Relaxed structures from a DFT study of a neutral Ge atom on Si's site in clean Si(001)-2×1, strained by −1.5% in its plane

They can include metastable forms and reference structures, such as a clean host or a free molecule. Learned potentials proposed many of the starting structures, and made any amorphous part.

A slab (GeH32Si223), relaxed in r2SCAN+rVV10 with the first 64 atoms held:
256
Lattice="15.1441 0 0 0 15.1441 0 0 0 32.5" pbc="T T F"
H 1.122 1.893 6
H 2.664 1.893 6
H 4.908 1.893 6
H 6.45 1.893 6
H 8.694 1.893 6
H 10.236 1.893 6
H 12.48 1.893 6
H 14.022 1.893 6
H 1.122 5.679 6
H 2.664 5.679 6
H 4.908 5.679 6
H 6.45 5.679 6
H 8.694 5.679 6
H 10.236 5.679 6
H 12.48 5.679 6
H 14.022 5.679 6
H 1.122 9.465 6
H 2.664 9.465 6
H 4.908 9.465 6
H 6.45 9.465 6
H 8.694 9.465 6
H 10.236 9.465 6
H 12.48 9.465 6
H 14.022 9.465 6
H 1.122 13.251 6
H 2.664 13.251 6
H 4.908 13.251 6
H 6.45 13.251 6
H 8.694 13.251 6
H 10.236 13.251 6
H 12.48 13.251 6
H 14.022 13.251 6
Si 0 1.893 6.98
Si 3.786 1.893 6.98
Si 7.572 1.893 6.98
Si 11.358 1.893 6.98
Si 0 5.679 6.98
Si 3.786 5.679 6.98
Si 7.572 5.679 6.98
Si 11.358 5.679 6.98
Si 0 9.465 6.98
Si 3.786 9.465 6.98
Si 7.572 9.465 6.98
Si 11.358 9.465 6.98
Si 0 13.251 6.98
Si 3.786 13.251 6.98
Si 7.572 13.251 6.98
Si 11.358 13.251 6.98
Si 0 0 8.354
Si 3.786 0 8.354
Si 7.572 0 8.354
Si 11.358 0 8.354
Si 0 3.786 8.354
Si 3.786 3.786 8.354
Si 7.572 3.786 8.354
Si 11.358 3.786 8.354
Si 0 7.572 8.354
Si 3.786 7.572 8.354
Si 7.572 7.572 8.354
Si 11.358 7.572 8.354
Si 0 11.358 8.354
Si 3.786 11.358 8.354
Si 7.572 11.358 8.354
Si 11.358 11.358 8.354
Si 1.893 0 9.722
Si 5.679 0 9.73
Si 9.465 0 9.722
Si 13.251 0 9.73
Si 1.893 3.786 9.722
Si 5.679 3.786 9.73
Si 9.465 3.786 9.722
Si 13.251 3.786 9.73
Si 1.893 7.572 9.722
Si 5.679 7.572 9.73
Si 9.465 7.572 9.722
Si 13.251 7.572 9.73
Si 1.893 11.358 9.722
Si 5.679 11.358 9.73
Si 9.465 11.358 9.722
Si 13.251 11.358 9.73
Si 1.893 1.893 11.093
Si 5.679 1.893 11.106
Si 9.465 1.893 11.092
Si 13.251 1.893 11.107
Si 1.893 5.679 11.093
Si 5.679 5.679 11.106
Si 9.465 5.679 11.093
Si 13.251 5.679 11.106
Si 1.893 9.465 11.092
Si 5.679 9.465 11.106
Si 9.465 9.465 11.092
Si 13.251 9.465 11.106
Si 1.893 13.251 11.093
Si 5.679 13.251 11.106
Si 9.465 13.251 11.092
Si 13.251 13.251 11.106
Si 0.008 1.893 12.473
Si 3.778 1.893 12.473
Si 7.58 1.893 12.473
Si 11.35 1.893 12.473
Si 0.008 5.679 12.473
Si 3.778 5.68 12.473
Si 7.58 5.679 12.473
Si 11.35 5.679 12.473
Si 0.008 9.465 12.473
Si 3.778 9.465 12.473
Si 7.58 9.465 12.473
Si 11.35 9.465 12.473
Si 0.008 13.251 12.472
Si 3.779 13.252 12.473
Si 7.58 13.251 12.473
Si 11.35 13.251 12.473
Si 0.017 -0.001 13.846
Si 3.778 0 13.848
Si 7.59 0 13.847
Si 11.349 0 13.848
Si 0.009 3.786 13.848
Si 3.769 3.787 13.847
Si 7.581 3.786 13.848
Si 11.34 3.786 13.847
Si 0.017 7.571 13.847
Si 3.778 7.572 13.848
Si 7.59 7.572 13.847
Si 11.349 7.572 13.848
Si 0.009 11.358 13.847
Si 3.769 11.358 13.847
Si 7.581 11.358 13.848
Si 11.34 11.358 13.847
Si 1.898 -0.001 15.247
Si 5.685 0 15.196
Si 9.47 0 15.249
Si 13.256 0 15.194
Si 1.888 3.786 15.248
Si 5.674 3.786 15.196
Si 9.46 3.786 15.249
Si 13.245 3.786 15.195
Si 1.898 7.572 15.248
Si 5.685 7.572 15.195
Si 9.47 7.572 15.249
Si 13.257 7.572 15.195
Si 1.888 11.359 15.247
Si 5.674 11.358 15.196
Si 9.46 11.358 15.249
Si 13.246 11.358 15.194
Si 1.891 1.892 16.631
Si 5.679 1.893 16.559
Si 9.464 1.893 16.634
Si 13.251 1.893 16.558
Si 1.893 5.679 16.633
Si 5.679 5.679 16.56
Si 9.465 5.679 16.634
Si 13.25 5.679 16.559
Si 1.892 9.466 16.631
Si 5.68 9.465 16.56
Si 9.465 9.465 16.634
Si 13.251 9.465 16.558
Si 1.895 13.251 16.633
Si 5.681 13.251 16.56
Si 9.465 13.251 16.633
Si 13.252 13.251 16.558
Si 3.822 1.891 17.967
Si 7.534 1.893 17.972
Si 11.396 1.893 17.969
Si 15.105 1.893 17.969
Si 3.824 5.678 17.97
Si 7.534 5.68 17.972
Si 11.396 5.678 17.971
Si 15.106 5.681 17.969
Si 3.823 9.467 17.968
Si 7.535 9.463 17.973
Si 11.397 9.465 17.97
Si 15.106 9.466 17.969
Si 11.397 13.25 17.969
Si 3.826 13.25 17.971
Si 7.535 13.251 17.972
Si 15.108 13.253 17.968
Si 3.821 0 19.344
Si 7.489 0 19.346
Si 11.393 -0.001 19.341
Si 15.062 0 19.343
Si 3.865 3.783 19.342
Si 7.538 3.787 19.346
Si 11.44 3.785 19.346
Si 15.108 3.787 19.342
Si 3.817 7.575 19.341
Si 7.49 7.571 19.35
Si 11.39 7.573 19.344
Si 15.059 7.574 19.344
Si 3.873 11.357 19.346
Si 7.541 11.357 19.346
Si 11.443 11.358 19.344
Si 15.114 11.36 19.341
Si 1.865 0.001 20.601
Si 9.439 -0.001 20.6
Si 1.918 3.787 20.599
Si 9.493 3.785 20.605
Si 1.863 7.575 20.6
Si 9.438 7.57 20.608
Si 1.924 11.36 20.601
Si 9.497 11.354 20.603
Si 5.648 0 20.832
Si 13.221 0 20.827
Si 5.705 3.78 20.826
Si 13.281 3.788 20.83
Si 5.643 7.576 20.828
Si 13.219 7.573 20.829
Si 5.714 11.356 20.833
Si 13.286 11.361 20.826
Si 1.88 5.681 21.949
Si 1.892 1.895 21.952
Si 9.467 1.89 21.954
Si 9.474 5.677 21.956
Si 1.896 9.467 21.952
Si 9.471 9.463 21.96
Si 1.895 13.253 21.954
Si 9.468 13.25 21.951
Si 5.68 1.892 22.248
Si 13.252 1.893 22.241
Si 5.638 5.676 22.226
Si 13.246 5.681 22.245
Si 13.256 9.469 22.24
Si 5.681 13.25 22.245
Si 13.254 13.253 22.242
Si 5.684 9.463 22.251
Si 0.101 1.781 23.505
Si 7.678 1.768 23.508
Si 3.682 2.006 23.507
Si 11.261 2.008 23.507
Si 3.664 5.563 23.506
Si 11.255 5.573 23.512
Si 0.095 5.792 23.507
Ge 7.637 5.784 23.546
Si 0.104 9.354 23.505
Si 7.682 9.359 23.516
Si 3.686 9.576 23.509
Si 11.269 9.587 23.509
Si 3.687 13.137 23.509
Si 11.259 13.144 23.504
Si 0.103 13.364 23.507
Si 7.677 13.363 23.506
Si 2.795 -0.001 24.248
Si 10.367 0.003 24.247
Si 0.986 3.786 24.249
Si 2.789 7.573 24.25
Si 0.993 11.359 24.249
Si 8.572 11.364 24.246
Si 8.58 3.756 24.274
Si 10.379 7.588 24.256
Si 0.583 0.001 25.003
Si 3.197 3.784 25.009
Si 10.797 3.785 25.014
Si 0.577 7.574 25.004
Si 3.205 11.357 25.007
Si 10.784 11.366 25.006
Si 8.157 15.137 25.009
Si 8.175 7.612 25.05

A slab (GeH32Si223), relaxed in r2SCAN+rVV10 with the first 64 atoms held:
256
Lattice="15.1441 0 0 0 15.1441 0 0 0 32.5" pbc="T T F"
H 1.122 1.893 6
H 2.664 1.893 6
H 4.908 1.893 6
H 6.45 1.893 6
H 8.694 1.893 6
H 10.236 1.893 6
H 12.48 1.893 6
H 14.022 1.893 6
H 1.122 5.679 6
H 2.664 5.679 6
H 4.908 5.679 6
H 6.45 5.679 6
H 8.694 5.679 6
H 10.236 5.679 6
H 12.48 5.679 6
H 14.022 5.679 6
H 1.122 9.465 6
H 2.664 9.465 6
H 4.908 9.465 6
H 6.45 9.465 6
H 8.694 9.465 6
H 10.236 9.465 6
H 12.48 9.465 6
H 14.022 9.465 6
H 1.122 13.251 6
H 2.664 13.251 6
H 4.908 13.251 6
H 6.45 13.251 6
H 8.694 13.251 6
H 10.236 13.251 6
H 12.48 13.251 6
H 14.022 13.251 6
Si 0 1.893 6.98
Si 3.786 1.893 6.98
Si 7.572 1.893 6.98
Si 11.358 1.893 6.98
Si 0 5.679 6.98
Si 3.786 5.679 6.98
Si 7.572 5.679 6.98
Si 11.358 5.679 6.98
Si 0 9.465 6.98
Si 3.786 9.465 6.98
Si 7.572 9.465 6.98
Si 11.358 9.465 6.98
Si 0 13.251 6.98
Si 3.786 13.251 6.98
Si 7.572 13.251 6.98
Si 11.358 13.251 6.98
Si 0 0 8.354
Si 3.786 0 8.354
Si 7.572 0 8.354
Si 11.358 0 8.354
Si 0 3.786 8.354
Si 3.786 3.786 8.354
Si 7.572 3.786 8.354
Si 11.358 3.786 8.354
Si 0 7.572 8.354
Si 3.786 7.572 8.354
Si 7.572 7.572 8.354
Si 11.358 7.572 8.354
Si 0 11.358 8.354
Si 3.786 11.358 8.354
Si 7.572 11.358 8.354
Si 11.358 11.358 8.354
Si 1.893 0 9.722
Si 5.679 0 9.73
Si 9.465 0 9.722
Si 13.251 0 9.729
Si 1.893 3.786 9.722
Si 5.679 3.786 9.73
Si 9.465 3.786 9.722
Si 13.251 3.786 9.73
Si 1.893 7.572 9.722
Si 5.679 7.572 9.73
Si 9.465 7.572 9.722
Si 13.251 7.572 9.73
Si 1.893 11.358 9.722
Si 5.679 11.358 9.73
Si 9.465 11.358 9.722
Si 13.251 11.358 9.73
Si 1.893 1.893 11.093
Si 5.679 1.893 11.106
Si 9.465 1.893 11.093
Si 13.251 1.893 11.106
Si 1.893 5.679 11.093
Si 5.679 5.679 11.106
Si 9.465 5.679 11.093
Si 13.251 5.679 11.106
Si 1.893 9.465 11.093
Si 5.679 9.465 11.106
Si 9.465 9.465 11.093
Si 13.251 9.465 11.106
Si 1.893 13.251 11.092
Si 5.679 13.251 11.106
Si 9.465 13.251 11.093
Si 13.251 13.251 11.105
Si 0.008 1.893 12.473
Si 3.778 1.893 12.473
Si 7.58 1.893 12.473
Si 11.35 1.894 12.473
Si 0.008 5.679 12.473
Si 3.778 5.679 12.473
Si 7.58 5.679 12.473
Si 11.35 5.679 12.473
Si 0.008 9.464 12.473
Si 3.778 9.465 12.473
Si 7.58 9.465 12.473
Si 11.35 9.465 12.473
Si 0.008 13.251 12.472
Si 3.778 13.251 12.473
Si 7.58 13.251 12.473
Si 11.351 13.251 12.473
Si 0.008 -0.001 13.847
Si 3.769 0 13.847
Si 7.581 0 13.847
Si 11.341 0 13.847
Si 0.018 3.786 13.848
Si 3.777 3.786 13.848
Si 7.59 3.786 13.847
Si 11.349 3.787 13.848
Si 0.009 7.571 13.848
Si 3.769 7.572 13.847
Si 7.581 7.572 13.848
Si 11.341 7.572 13.847
Si 0.017 11.358 13.847
Si 3.777 11.358 13.847
Si 7.589 11.358 13.847
Si 11.35 11.359 13.847
Si 1.888 -0.001 15.247
Si 5.674 0 15.195
Si 9.461 -0.001 15.247
Si 13.246 0 15.195
Si 1.898 3.786 15.248
Si 5.685 3.786 15.195
Si 9.47 3.786 15.248
Si 13.257 3.786 15.196
Si 1.888 7.572 15.248
Si 5.674 7.572 15.195
Si 9.46 7.572 15.248
Si 13.246 7.572 15.195
Si 1.898 11.359 15.247
Si 5.684 11.358 15.196
Si 9.471 11.359 15.247
Si 13.257 11.358 15.195
Si 1.892 1.892 16.631
Si 5.679 1.893 16.56
Si 9.466 1.892 16.632
Si 13.251 1.893 16.56
Si 1.894 5.679 16.634
Si 5.679 5.679 16.559
Si 9.465 5.679 16.634
Si 13.251 5.679 16.559
Si 1.892 9.466 16.631
Si 5.679 9.465 16.56
Si 9.467 9.466 16.631
Si 13.251 9.464 16.56
Si 1.894 13.251 16.633
Si 5.679 13.251 16.559
Si 9.464 13.251 16.633
Si 13.251 13.251 16.558
Si 3.822 1.89 17.968
Si 7.536 1.892 17.969
Si 11.396 1.893 17.971
Si 15.107 1.894 17.971
Si 3.825 5.679 17.971
Si 7.533 5.679 17.971
Si 11.396 5.679 17.971
Si 15.107 5.679 17.97
Si 3.822 9.466 17.969
Si 7.537 9.468 17.968
Si 11.396 9.464 17.971
Si 15.107 9.466 17.971
Si 3.825 13.251 17.971
Si 7.534 13.251 17.971
Si 11.396 13.251 17.969
Si 15.107 13.251 17.969
Si 3.87 0 19.347
Si 7.538 0 19.345
Si 11.441 -0.001 19.345
Si 15.111 0 19.342
Si 3.816 3.783 19.341
Si 7.492 3.784 19.344
Si 11.39 3.786 19.345
Si 15.061 3.787 19.346
Si 3.867 7.574 19.344
Si 7.542 7.576 19.341
Si 11.441 7.571 19.346
Si 15.112 7.572 19.345
Si 3.82 11.358 19.345
Si 7.488 11.359 19.346
Si 11.391 11.358 19.342
Si 15.062 11.359 19.344
Si 1.921 0 20.602
Si 9.493 0 20.602
Si 1.864 3.788 20.604
Si 9.436 3.788 20.606
Si 1.922 7.57 20.606
Si 9.494 7.571 20.605
Si 1.865 11.359 20.602
Si 9.437 11.358 20.601
Si 13.283 -0.001 20.827
Si 5.647 3.761 20.817
Si 13.219 3.787 20.83
Si 5.712 7.597 20.817
Si 13.283 7.572 20.83
Si 5.648 11.36 20.833
Si 13.22 11.359 20.827
Si 5.711 15.143 20.833
Si 1.89 1.893 21.952
Si 9.465 1.892 21.954
Si 1.886 5.678 21.961
Si 9.472 5.68 21.961
Si 1.893 9.466 21.953
Si 9.468 9.466 21.952
Si 1.893 13.251 21.954
Si 9.465 13.25 21.954
Si 5.678 1.889 22.249
Si 13.25 1.891 22.239
Si 13.251 5.679 22.246
Si 5.68 9.47 22.249
Si 13.252 9.467 22.24
Si 5.679 13.251 22.246
Si 13.251 13.251 22.244
Ge 5.679 5.679 22.263
Si 3.678 1.788 23.508
Si 11.258 1.783 23.503
Si 0.098 2 23.504
Si 7.676 2.005 23.51
Si 0.095 5.561 23.514
Si 7.708 5.561 23.541
Si 3.651 5.798 23.541
Si 11.263 5.797 23.514
Si 3.682 9.355 23.509
Si 11.261 9.359 23.505
Si 0.101 9.575 23.504
Si 7.681 9.571 23.509
Si 0.101 13.134 23.508
Si 7.674 13.135 23.508
Si 3.684 13.367 23.509
Si 11.257 13.368 23.507
Si 2.794 11.362 24.249
Si 10.368 11.363 24.248
Si 0.989 15.139 24.248
Si 8.564 15.141 24.248
Si 2.775 3.785 24.268
Si 10.378 3.789 24.256
Si 0.981 7.57 24.255
Si 8.582 7.574 24.268
Si 3.201 0.004 25.005
Si 10.776 0.004 25.004
Si 0.561 3.775 25.012
Si 8.171 3.771 25.025
Si 3.188 7.588 25.023
Si 10.797 7.583 25.01
Si 0.581 11.354 25.006
Si 8.156 11.355 25.006

A slab (GeH32Si223), relaxed in r2SCAN+rVV10 with the first 64 atoms held:
256
Lattice="15.1441 0 0 0 15.1441 0 0 0 32.5" pbc="T T F"
H 1.122 1.893 6
H 2.664 1.893 6
H 4.908 1.893 6
H 6.45 1.893 6
H 8.694 1.893 6
H 10.236 1.893 6
H 12.48 1.893 6
H 14.022 1.893 6
H 1.122 5.679 6
H 2.664 5.679 6
H 4.908 5.679 6
H 6.45 5.679 6
H 8.694 5.679 6
H 10.236 5.679 6
H 12.48 5.679 6
H 14.022 5.679 6
H 1.122 9.465 6
H 2.664 9.465 6
H 4.908 9.465 6
H 6.45 9.465 6
H 8.694 9.465 6
H 10.236 9.465 6
H 12.48 9.465 6
H 14.022 9.465 6
H 1.122 13.251 6
H 2.664 13.251 6
H 4.908 13.251 6
H 6.45 13.251 6
H 8.694 13.251 6
H 10.236 13.251 6
H 12.48 13.251 6
H 14.022 13.251 6
Si 0 1.893 6.98
Si 3.786 1.893 6.98
Si 7.572 1.893 6.98
Si 11.358 1.893 6.98
Si 0 5.679 6.98
Si 3.786 5.679 6.98
Si 7.572 5.679 6.98
Si 11.358 5.679 6.98
Si 0 9.465 6.98
Si 3.786 9.465 6.98
Si 7.572 9.465 6.98
Si 11.358 9.465 6.98
Si 0 13.251 6.98
Si 3.786 13.251 6.98
Si 7.572 13.251 6.98
Si 11.358 13.251 6.98
Si 0 0 8.354
Si 3.786 0 8.354
Si 7.572 0 8.354
Si 11.358 0 8.354
Si 0 3.786 8.354
Si 3.786 3.786 8.354
Si 7.572 3.786 8.354
Si 11.358 3.786 8.354
Si 0 7.572 8.354
Si 3.786 7.572 8.354
Si 7.572 7.572 8.354
Si 11.358 7.572 8.354
Si 0 11.358 8.354
Si 3.786 11.358 8.354
Si 7.572 11.358 8.354
Si 11.358 11.358 8.354
Si 1.893 0 9.722
Si 5.679 0 9.73
Si 9.465 0 9.722
Si 13.251 0 9.729
Si 1.893 3.786 9.722
Si 5.679 3.786 9.73
Si 9.465 3.786 9.722
Si 13.251 3.786 9.73
Si 1.893 7.572 9.722
Si 5.679 7.572 9.73
Si 9.465 7.572 9.722
Si 13.251 7.572 9.73
Si 1.893 11.358 9.722
Si 5.679 11.358 9.73
Si 9.465 11.358 9.722
Si 13.251 11.358 9.73
Si 1.893 1.893 11.092
Si 5.679 1.893 11.106
Si 9.465 1.893 11.092
Si 13.251 1.893 11.107
Si 1.893 5.679 11.093
Si 5.679 5.679 11.106
Si 9.465 5.679 11.093
Si 13.251 5.679 11.106
Si 1.893 9.465 11.092
Si 5.679 9.465 11.106
Si 9.465 9.465 11.092
Si 13.251 9.465 11.106
Si 1.893 13.251 11.093
Si 5.679 13.251 11.106
Si 9.465 13.251 11.093
Si 13.251 13.251 11.105
Si 0.008 1.893 12.473
Si 3.778 1.893 12.473
Si 7.58 1.893 12.473
Si 11.35 1.893 12.473
Si 0.008 5.679 12.473
Si 3.778 5.679 12.473
Si 7.58 5.679 12.473
Si 11.35 5.679 12.473
Si 0.008 9.465 12.473
Si 3.778 9.465 12.473
Si 7.58 9.465 12.473
Si 11.35 9.465 12.473
Si 0.007 13.251 12.473
Si 3.778 13.252 12.473
Si 7.58 13.251 12.473
Si 11.351 13.251 12.472
Si 0.017 -0.001 13.847
Si 3.777 0 13.848
Si 7.589 0 13.847
Si 11.35 0 13.847
Si 0.009 3.786 13.848
Si 3.769 3.786 13.847
Si 7.581 3.786 13.848
Si 11.341 3.786 13.847
Si 0.018 7.572 13.847
Si 3.777 7.572 13.848
Si 7.59 7.572 13.847
Si 11.349 7.572 13.848
Si 0.008 11.358 13.847
Si 3.769 11.358 13.847
Si 7.581 11.358 13.847
Si 11.341 11.359 13.847
Si 1.898 -0.001 15.247
Si 5.684 0 15.195
Si 9.471 -0.001 15.247
Si 13.257 0.001 15.195
Si 1.888 3.786 15.248
Si 5.674 3.786 15.195
Si 9.46 3.786 15.248
Si 13.246 3.786 15.196
Si 1.898 7.572 15.248
Si 5.685 7.572 15.195
Si 9.47 7.572 15.248
Si 13.257 7.572 15.195
Si 1.888 11.359 15.247
Si 5.674 11.358 15.195
Si 9.461 11.359 15.247
Si 13.246 11.357 15.195
Si 1.892 1.892 16.632
Si 5.679 1.893 16.56
Si 9.467 1.891 16.631
Si 13.251 1.893 16.56
Si 1.894 5.679 16.634
Si 5.679 5.679 16.559
Si 9.465 5.679 16.634
Si 13.251 5.679 16.559
Si 1.892 9.467 16.631
Si 5.679 9.465 16.56
Si 9.466 9.466 16.632
Si 13.251 9.464 16.56
Si 1.894 13.251 16.632
Si 5.679 13.251 16.559
Si 9.464 13.251 16.633
Si 13.251 13.251 16.558
Si 3.822 1.892 17.969
Si 7.537 1.891 17.968
Si 11.396 1.893 17.971
Si 15.107 1.894 17.971
Si 3.825 5.679 17.971
Si 7.533 5.68 17.971
Si 11.396 5.678 17.97
Si 15.107 5.68 17.97
Si 3.822 9.468 17.968
Si 7.536 9.466 17.969
Si 11.396 9.464 17.971
Si 15.107 9.465 17.971
Si 11.396 13.25 17.968
Si 3.825 13.251 17.971
Si 7.534 13.252 17.971
Si 15.107 13.252 17.968
Si 3.82 0 19.345
Si 7.489 0 19.346
Si 15.062 0 19.344
Si 3.867 3.784 19.344
Si 7.543 3.783 19.341
Si 11.441 3.787 19.346
Si 15.112 3.788 19.345
Si 3.816 7.575 19.341
Si 7.492 7.574 19.344
Si 11.39 7.57 19.345
Si 15.061 7.572 19.347
Si 3.87 11.359 19.346
Si 7.538 11.358 19.345
Si 11.441 11.358 19.344
Si 15.111 11.36 19.342
Si 11.392 15.142 19.342
Si 1.865 0.002 20.602
Si 1.922 3.791 20.606
Si 9.494 3.786 20.605
Si 1.864 7.573 20.605
Si 9.436 7.568 20.606
Si 1.921 11.361 20.601
Si 9.493 11.356 20.602
Si 9.437 15.141 20.601
Si 5.712 3.762 20.817
Si 13.283 3.787 20.83
Si 5.647 7.597 20.817
Si 13.219 7.571 20.83
Si 5.711 11.361 20.833
Si 13.283 11.36 20.827
Si 5.648 15.142 20.833
Si 13.22 15.142 20.827
Si 1.893 1.895 21.952
Si 9.468 1.89 21.952
Si 1.887 5.682 21.962
Si 9.472 5.676 21.962
Si 1.89 9.469 21.952
Si 9.465 9.463 21.953
Si 9.464 13.249 21.954
Si 1.893 13.254 21.954
Si 5.68 1.888 22.249
Si 13.252 1.891 22.24
Si 13.251 5.679 22.246
Si 5.678 9.47 22.249
Si 13.25 9.467 22.24
Si 5.679 13.251 22.246
Si 13.251 13.251 22.244
Ge 5.679 5.679 22.263
Si 0.101 1.781 23.504
Si 7.681 1.789 23.507
Si 3.681 2.004 23.508
Si 11.261 2.001 23.504
Si 3.651 5.56 23.542
Si 11.264 5.563 23.514
Si 0.095 5.795 23.514
Si 7.707 5.799 23.543
Si 0.098 9.357 23.505
Si 7.677 9.355 23.509
Si 3.678 9.57 23.508
Si 11.257 9.577 23.503
Si 3.685 13.134 23.51
Si 11.257 13.136 23.508
Si 0.101 13.366 23.507
Si 7.673 13.368 23.51
Si 0.99 11.36 24.249
Si 8.564 11.363 24.248
Si 2.794 15.14 24.248
Si 10.367 15.142 24.247
Si 0.981 3.786 24.256
Si 8.582 3.786 24.267
Si 2.778 7.573 24.269
Si 10.376 7.572 24.256
Si 0.582 0.002 25.004
Si 8.156 0.006 25.006
Si 3.188 3.77 25.025
Si 10.797 3.777 25.01
Si 0.563 7.581 25.01
Si 8.169 7.589 25.025
Si 3.202 11.353 25.006
Si 10.776 11.355 25.004
